Relaxed surfaces of ZnGa2O4 (R-3)

Miller indices refer to the conventional cell with roughly a = 14.2 Å, c = 9.4 Å. A slab's termination, or an adsorbate's site, needn't be the most stable one. Unless it was free, the lattice is the bulk crystal's, which may come from another functional.

A (10-10) slab (36 Ga, 72 O and 18 Zn atoms), relaxed in r2SCAN:
126
Lattice="9.4836 0 0 0 14.195 0 0 0 26.2959" pbc="T T F"
O 0.188 8.441 7.325
O 3.511 8.643 7.348
O 6.568 8.695 7.393
O 5.468 5.825 7.522
O 8.925 5.834 7.544
Zn 7.769 7.365 7.457
O 2.534 6.021 7.624
Ga 0.99 6.906 7.583
Ga 4.166 7.029 7.578
Zn 0.706 10.132 8.178
O 5.428 11.25 8.237
O 8.506 11.309 8.206
Ga 3.901 10.171 8.282
Ga 6.986 10.213 8.264
O 2.381 11.282 8.259
O 2.445 2.416 8.506
O 8.625 2.527 8.521
O 5.533 2.48 8.627
Zn 2.426 4.342 8.72
Ga 8.714 4.398 8.748
Ga 5.54 4.446 8.755
O 0.752 13.789 9.14
Zn 0.805 1.6 9.19
O 3.832 13.982 9.233
O 7.172 14.005 9.178
Ga 3.913 1.665 9.302
Ga 7.14 1.686 9.291
Ga 8.639 12.827 9.328
Ga 2.34 12.816 9.372
Zn 5.493 12.905 9.382
O 7.134 4.722 9.62
O 0.763 4.713 9.717
O 4.04 4.744 9.763
O 0.695 9.46 10.028
O 4.028 9.496 10.029
O 7.09 9.625 10.106
Zn 2.333 9.952 10.878
Ga 8.718 10.087 10.892
Ga 5.496 10.071 10.951
O 8.681 11.949 10.958
O 2.375 11.951 11.007
O 7.118 2.148 11.079
O 0.765 2.205 11.105
O 3.974 2.212 11.079
O 5.543 11.916 11.086
Ga 0.81 4.018 11.45
Ga 3.961 4.013 11.47
Zn 7.126 4.064 11.507
O 2.382 4.561 12.24
O 5.463 4.607 12.34
O 8.792 4.617 12.337
Ga 0.782 1.189 12.63
Ga 7.105 1.178 12.631
O 8.745 9.409 12.612
O 2.278 0.154 12.745
Zn 3.95 1.111 12.674
O 2.387 9.258 12.709
O 5.452 9.378 12.654
Ga 2.367 12.505 12.746
O 5.615 0.136 12.776
O 8.689 0.272 12.828
Ga 5.549 12.489 12.826
Zn 8.689 12.503 12.813
O 7.117 6.825 13.468
O 0.708 6.962 13.52
Ga 0.774 8.804 13.47
Zn 7.117 8.789 13.483
Zn 2.372 5.986 13.622
O 4.044 6.943 13.551
Ga 3.955 8.788 13.55
O 0.87 11.914 13.642
O 3.935 12.035 13.587
Ga 5.541 5.909 13.666
Ga 8.701 5.92 13.665
O 7.061 11.883 13.684
O 0.86 2.491 13.956
O 7.014 2.48 13.959
O 3.94 2.536 14.056
Zn 8.68 3.034 14.789
Ga 2.361 3.084 14.826
Ga 5.513 3.08 14.846
O 2.348 4.885 15.217
O 5.557 4.892 15.191
O 8.688 4.949 15.217
O 0.779 9.377 15.21
O 3.947 9.341 15.289
O 7.126 9.343 15.337
Ga 0.827 11.221 15.345
Ga 7.088 11.206 15.404
Zn 3.99 11.341 15.418
O 8.716 11.667 16.19
O 2.294 11.797 16.267
O 5.627 11.833 16.268
O 2.282 2.353 16.533
O 5.559 2.384 16.579
O 8.672 2.375 16.675
Zn 0.83 8.387 16.914
Ga 3.983 8.476 16.924
Ga 2.41 5.433 16.994
Ga 8.666 5.412 17.005
Ga 7.167 8.466 16.968
Zn 5.518 5.498 17.106
O 2.49 7.311 17.063
O 8.634 7.287 17.118
O 5.57 7.504 17.156
Ga 0.782 2.651 17.541
Ga 7.092 2.7 17.548
Zn 3.897 2.756 17.575
O 0.789 4.618 17.669
O 7.181 4.571 17.775
O 3.877 4.682 17.79
O 3.941 10.011 18.037
Ga 2.422 11.122 18.014
Ga 8.82 11.08 18.032
O 0.894 10.043 18.058
O 7.3 9.984 18.09
Zn 5.617 11.161 18.118
Ga 2.157 0.069 18.718
Ga 5.332 0.192 18.713
O 3.789 1.076 18.672
O 0.855 1.272 18.774
O 6.881 1.264 18.752
Zn 8.037 13.928 18.839
O 2.811 12.65 18.948
O 9.238 12.597 18.903
O 6.134 12.852 18.971

A (11-20) slab (24 Ga, 48 O and 12 Zn atoms), relaxed in r2SCAN:
84
Lattice="8.7841 0 0 3.413 8.8482 0 0 0 26.8417" pbc="T T F"
O 3.626 4.419 7.322
O 2.422 1.569 7.391
O 4.89 7.423 7.35
O 6.606 4.414 7.775
Zn 3.434 6.266 7.825
O 7.833 7.086 7.802
O 5.707 1.421 7.898
Ga 2.357 3.281 7.966
Ga 1.357 0.254 8.113
O 9.547 4.16 8.156
Ga 6.245 6.341 8.152
O 10.576 7.131 8.198
O 8.488 1.033 8.295
Zn 7.902 2.993 8.331
Ga 6.868 0.125 8.469
Zn 4.042 0.797 8.453
Ga 5.025 3.884 8.515
Ga 9.127 5.977 8.456
O 4.989 5.633 9.412
O 3.728 2.894 9.475
O 6.036 8.755 9.518
O 6.324 0.118 10.25
O 8.529 5.907 10.211
O 7.326 3.082 10.25
Ga 6.673 1.641 11.196
Ga 7.828 4.566 11.23
Zn 8.931 7.509 11.215
Zn 4.758 5.835 11.349
Ga 3.596 2.865 11.356
Ga 5.865 8.788 11.364
O 2.24 1.718 11.839
O 3.335 4.59 11.922
O 4.47 7.7 11.897
O 5.164 2.233 12.06
O 6.383 5.158 12.203
O 7.389 8.169 12.186
O 7.961 1.106 12.404
O 9.189 4.149 12.409
O 10.406 6.969 12.39
Ga 10.635 5.205 12.833
Ga 11.715 8.189 12.807
Zn 9.445 2.279 12.85
Zn 5.437 2.146 13.991
Ga 6.58 5.083 14.034
Ga 7.66 8.068 14.008
O 5.693 0.275 14.432
O 6.922 3.318 14.438
O 7.89 6.303 14.452
O 11.912 8.114 14.639
O 2.122 5.103 14.655
O 0.934 2.191 14.782
O 5.041 5.572 14.945
O 6.177 8.682 14.92
O 3.858 2.706 15.003
Ga 2.503 1.559 15.485
Ga 3.646 4.484 15.478
Zn 4.753 7.437 15.492
Ga 8.21 2.783 15.646
Zn 9.365 5.763 15.627
Ga 10.468 8.706 15.612
O 7.556 1.342 16.591
O 8.559 4.306 16.592
O 9.767 7.365 16.631
O 3.475 4.518 17.324
O 2.371 1.53 17.367
O 4.523 7.64 17.429
Ga 1.073 0.54 18.327
Zn 2.056 3.627 18.388
Ga 8.014 4.299 18.373
Ga 9.168 7.296 18.386
Zn 6.981 1.431 18.511
O 6.395 3.391 18.546
O 7.72 6.142 18.643
O 5.335 0.264 18.686
Ga 4.742 4.171 18.729
Ga 3.266 6.931 18.69
Ga 3.742 1.144 18.875
O 9.175 3.003 18.943
O 10.463 6.186 19.039
Zn 6.078 7.006 19.017
O 8.277 0.01 19.067
O 2.473 0.005 19.52
O 3.676 2.855 19.451
O 4.621 5.849 19.491

A (10-11) slab (24 Ga, 48 O and 12 Zn atoms), relaxed in r2SCAN:
84
Lattice="8.7841 0 0 -2.6855 8.3635 0 0 0 28.6213" pbc="T T F"
O 1.368 0.658 6.988
O 4.345 1.794 7.078
O 7.369 2.164 7.174
O 0.94 6.103 7.468
Zn -0.608 7.172 7.503
Ga -0.141 1.21 7.848
Ga 2.769 1.656 7.882
Ga 5.793 2.161 8.08
Zn 1.969 7.572 8.647
Ga 1.216 4.763 8.728
O 2.342 3.24 8.786
O 2.935 0.147 9.022
O -1.759 6.491 9.04
O 5.922 0.607 9.194
O 5.59 3.629 9.263
O 0.186 0.92 9.612
O -0.239 4.026 9.628
O 2.233 5.973 9.708
Ga 6.881 4.817 9.849
Ga -1.256 7.981 10.01
Zn 3.814 3.492 10.177
Zn 0.013 2.47 10.8
Ga 5.78 0.962 11.001
O 4.151 1.823 11.217
Ga 2.478 6.074 11.49
O 3.765 4.77 11.678
O 6.705 5.228 11.671
O -0.695 7.979 11.725
O 7.149 1.96 11.762
O 2.988 7.759 11.998
O 1.48 2.495 12.105
Ga 2.791 1.19 12.267
O 1.04 5.419 12.409
Zn -0.697 6.233 12.637
Ga 5.226 4.934 12.749
Ga 1.255 3.845 13.329
Ga 7.024 2.481 13.528
O 5.446 3.401 13.731
Zn 3.59 7.674 13.848
O 5.064 6.356 13.936
O 3.31 1.019 14.023
O -0.405 3.589 14.104
O -0.826 6.769 14.518
O 6.929 0.977 14.598
O 2.49 4.003 14.685
Zn 3.963 2.685 14.773
O 2.108 6.957 14.891
Ga 0.53 7.877 15.093
Ga 6.298 6.514 15.292
Ga 2.327 5.425 15.872
Zn -0.534 4.126 15.984
O 6.513 4.939 16.212
Ga 7.447 0.805 16.354
O 6.073 7.863 16.516
O 4.565 2.6 16.623
O 3.089 0.035 16.859
O -0.535 2.379 16.896
O 3.788 5.589 16.944
O 0.848 5.131 16.95
Ga 5.076 4.285 17.132
O 6.088 0.172 17.404
Ga 4.459 1.034 17.62
Zn -1.244 7.889 17.821
Zn 3.74 6.867 18.444
Ga 0.025 2.377 18.611
Ga 0.673 5.542 18.773
O 5.321 4.386 18.913
O 1.269 1.075 19.009
O -0.992 6.333 18.993
O 4.317 1.388 19.428
O 1.964 6.73 19.359
O 7.304 1.848 19.599
O 0.529 3.867 19.582
O 5.211 7.119 19.835
Ga 6.337 5.595 19.894
Zn 5.584 2.787 19.974
Ga 1.761 8.197 20.541
Ga 7.47 0.339 20.739
Ga 1.596 0.785 20.773
Zn -0.622 3.187 21.118
O 6.614 4.255 21.153
O 0.185 8.194 21.447
O 5.894 0.202 21.544
O 0.087 1.337 21.633

A (14-50) slab (48 Ga, 96 O and 24 Zn atoms), relaxed in r2SCAN with the first 74 atoms held:
168
Lattice="9.4836 0 0 3.1612 21.6833 0 0 0 23.8263" pbc="T T F"
O 5.535 0.208 9.771
O 3.871 14.916 9.841
O 7.192 14.912 9.88
O 10.271 14.898 9.991
Ga 11.855 18.439 10.234
Zn 8.685 18.489 10.247
Ga 3.948 9.487 10.304
Ga 7.113 9.512 10.275
Zn 10.282 9.526 10.326
Ga 5.536 18.451 10.27
O 3.948 19.384 10.351
O 7.032 19.505 10.442
O 10.353 19.473 10.419
Ga 10.274 21.317 10.53
Zn 3.96 21.354 10.493
Ga 7.109 21.355 10.538
Ga 8.697 3.426 10.606
Ga 5.532 3.464 10.613
Zn 2.362 3.427 10.651
O 5.453 5.308 10.725
O 8.774 5.276 10.702
O 2.374 5.397 10.792
Ga 2.375 15.294 10.839
Zn 5.524 15.255 10.818
Ga 3.951 6.342 10.91
Zn 7.121 6.292 10.897
Ga 10.27 6.33 10.873
Ga 8.693 15.269 10.868
O 5.535 9.883 11.153
O 2.452 9.865 11.303
O 8.614 9.869 11.263
O 0.71 2.75 11.433
O 4.031 2.787 11.416
O 7.109 2.889 11.373
O 11.861 17.038 11.417
O 8.7 16.994 11.49
O 5.539 17.079 11.491
O 3.945 0.043 12.337
O 10.267 21.641 12.335
O 0.783 -0.001 12.409
O 2.452 14.286 12.393
O 8.614 14.25 12.41
O 10.193 7.172 12.523
O 5.535 14.147 12.453
O 4.031 7.168 12.563
O 7.109 7.154 12.674
Zn 5.524 10.745 12.93
Ga 8.693 10.695 12.916
Ga 0.786 1.743 12.987
Ga 3.951 1.768 12.958
Zn 7.121 1.782 13.009
Ga 2.375 10.707 12.953
O 10.271 11.64 13.034
O 7.192 11.728 13.101
O 3.871 11.761 13.125
Ga 3.948 13.611 13.22
Ga 7.113 13.573 13.213
Zn 10.282 13.61 13.176
Ga 5.532 17.403 13.296
Ga 8.697 17.365 13.289
Zn 11.846 17.366 13.333
O 5.453 19.248 13.408
O 8.774 19.215 13.384
Zn 2.362 7.511 13.5
Ga 8.697 7.55 13.522
O 11.858 19.337 13.475
Ga 5.532 7.525 13.551
Zn 7.121 20.231 13.579
Ga 3.951 20.282 13.593
Ga 10.27 20.269 13.556
O 2.374 2.139 13.835
O 5.453 2.125 13.946
O 8.774 2.121 13.986
O 7.109 16.829 14.056
O 2.757 12.108 6.829
O 8.843 12.166 6.806
O 5.82 12.283 6.89
Ga 4.364 13.218 6.996
Zn 11.156 13.659 7.01
O 3.411 14.712 7.01
O 5.685 8.602 7.13
Ga 8.048 13.73 7.107
O 6.813 14.984 7.084
O 7.211 1.168 7.174
O 3.864 1.28 7.183
O 2.346 8.679 7.164
O 8.77 8.631 7.263
O 9.7 14.77 7.258
O 0.787 1.087 7.406
O 0.936 5.878 7.537
O 4.008 5.761 7.604
O 7.116 5.88 7.601
Zn 5.639 10.538 7.611
Zn 4.037 7.812 7.718
Ga 2.458 10.515 7.709
Ga 8.765 10.608 7.747
Ga 7.16 7.783 7.797
Ga 10.355 7.77 7.805
Zn 5.541 1.199 7.861
Ga 2.435 4.894 7.976
Zn 8.773 4.87 7.989
Ga 2.386 1.347 8.106
Ga 8.668 1.334 8.128
Ga 5.601 4.956 8.07
Zn 3.866 16.17 8.326
Ga 7.008 16.189 8.458
Ga 10.138 16.156 8.466
O 2.313 3.317 8.711
O 3.976 10.43 8.727
O 10.361 10.565 8.654
O 8.601 17.132 8.674
O 5.523 17.25 8.73
O 11.649 17.194 8.674
O 8.707 3.215 8.793
O 5.561 3.353 8.777
O 7.258 10.527 8.754
O 10.286 7.705 9.648
O 3.935 7.737 9.714
O 7.143 7.789 9.652
O 2.452 0.438 9.789
O 8.612 0.402 9.8
O 4.033 16.635 14.026
O 10.193 16.599 14.037
O 8.71 9.3 14.112
O 5.501 9.248 14.174
O 2.359 9.332 14.178
O 7.084 13.684 15.049
O 3.938 13.822 15.033
O 5.387 6.509 15.073
O 8.668 6.607 15.099
O 10.331 13.72 15.116
O 10.283 21.471 15.097
O 2.284 6.472 15.172
O 4.157 21.526 15.153
O 7.205 21.588 15.152
Ga 5.636 0.847 15.368
Ga 2.506 0.881 15.361
Zn 8.779 0.867 15.5
Ga 3.976 15.703 15.698
Ga 10.259 15.69 15.72
Ga 7.044 12.08 15.756
Zn 3.872 12.167 15.838
Ga 10.21 12.142 15.851
Ga 2.29 9.267 16.021
Ga 5.485 9.254 16.029
Zn 7.104 15.838 15.965
Ga 3.88 6.429 16.08
Ga 10.187 6.522 16.118
Zn 8.608 9.224 16.109
Zn 7.005 6.499 16.216
O 5.528 11.156 16.225
O 8.637 11.276 16.222
O 2.225 11.159 16.289
O 2.374 15.95 16.42
O 2.945 2.267 16.569
O 3.875 8.406 16.563
O 8.78 15.757 16.644
O 5.832 2.053 16.742
Ga 4.597 3.307 16.719
O 6.96 8.435 16.697
O 10.299 8.358 16.662
O 5.433 15.869 16.652
O 9.234 2.325 16.816
Zn 1.488 3.378 16.817
Ga 8.281 3.819 16.831
O 6.825 4.754 16.936
O 3.802 4.871 17.021
O 9.888 4.929 16.997
